Relaxed point defects in Ag2In2SF6 (Fd-3m)

Each is one defect in a periodic cell, named by the atoms that it adds and removes. Nearby atoms may have rearranged, and its site needn't be the most stable one. Unless it was free, the lattice is the bulk crystal's, which may come from another functional.

In in place of one S atom (Ag16F48In17S7, charge +3), loosely relaxed in r2SCAN:
88
Lattice="0 0 11.2476 0 -11.2476 0 11.2476 0 0" pbc="T T T"
In 8.475 -8.455 0.025
In 2.791 -2.766 0.016
Ag 8.351 -2.905 0.103
F 9.978 -7.142 0.69
F 4.101 -1.27 0.695
F 9.181 -9.885 1.45
F 4.791 -9.826 1.394
F 7.05 -7.868 1.419
F 1.424 -6.441 1.396
F 10.656 -4.272 1.418
F 3.387 -4.192 1.405
F 1.368 -2.043 1.429
F 6.963 -0.612 1.418
S 7.013 -4.25 1.53
F 4.117 -7.124 2.037
F 10.025 -1.208 2.149
In 0.53 -10.61 2.211
In 5.59 -8.421 2.784
In 2.837 -5.637 2.783
In 11.245 -2.863 2.818
In 8.352 -0.02 2.831
Ag 11.188 -7.923 2.889
Ag 8.382 -5.645 2.901
Ag 5.611 -2.873 2.891
Ag 3.233 -0.069 2.879
F 6.962 -9.857 3.426
F 1.399 -4.265 3.416
F 10.019 -10.591 4.031
F 0.678 -1.206 4.024
F 4.094 -9.135 4.084
F 2.119 -7.133 4.083
F 6.167 -7.056 4.211
F 4.195 -5.056 4.214
F 9.848 -3.386 4.217
F 7.854 -1.426 4.226
S 9.635 -6.999 4.428
S 4.251 -1.602 4.396
F 1.363 -9.868 4.859
F 7.017 -4.236 4.991
In 2.785 -8.451 5.581
In 5.611 -5.634 5.648
Ag 8.34 -8.534 5.724
Ag 11.167 -5.644 5.677
Ag 2.72 -2.895 5.701
In 8.414 -2.853 5.661
Ag 5.6 -0.091 5.671
In 11.24 -0.011 5.687
F 4.18 -7.062 6.189
F 9.849 -1.417 6.204
S 7.017 -9.994 7.049
F 3.384 -9.838 7.007
F 1.4 -7.858 7.012
F 7.077 -6.264 6.989
S 1.291 -4.24 7.04
F 4.975 -4.181 6.995
F 9.095 -4.24 7.048
F 7.017 -2.187 7.046
F 10.649 -9.857 7.09
F 1.402 -0.607 7.08
F 9.854 -7.057 7.882
F 4.189 -1.403 7.872
Ag 5.737 -8.446 8.323
Ag 2.812 -5.533 8.333
In 8.42 -5.636 8.45
Ag 11.176 -2.872 8.449
In 5.612 -2.833 8.448
In 2.835 -11.215 8.456
In 0.033 -8.419 8.466
Ag 8.392 -0.092 8.464
F 7.075 -4.177 9.073
F 1.419 -9.833 9.255
S 4.608 -6.658 9.448
S 9.651 -1.621 9.809
F 4.12 -10.463 9.935
F 0.787 -7.129 9.943
F 7.865 -7.066 9.876
F 9.859 -5.068 9.864
F 4.181 -3.384 9.872
F 6.168 -1.395 9.868
F 2.119 -1.269 9.948
F 9.978 -9.129 9.964
F 7.048 -9.843 10.68
F 1.411 -4.201 10.665
Ag 3.247 -7.992 10.826
Ag 11.187 -0.079 10.764
In 5.591 -11.212 11.231
In 0.037 -5.648 11.228
Ag 5.724 -5.536 11.245
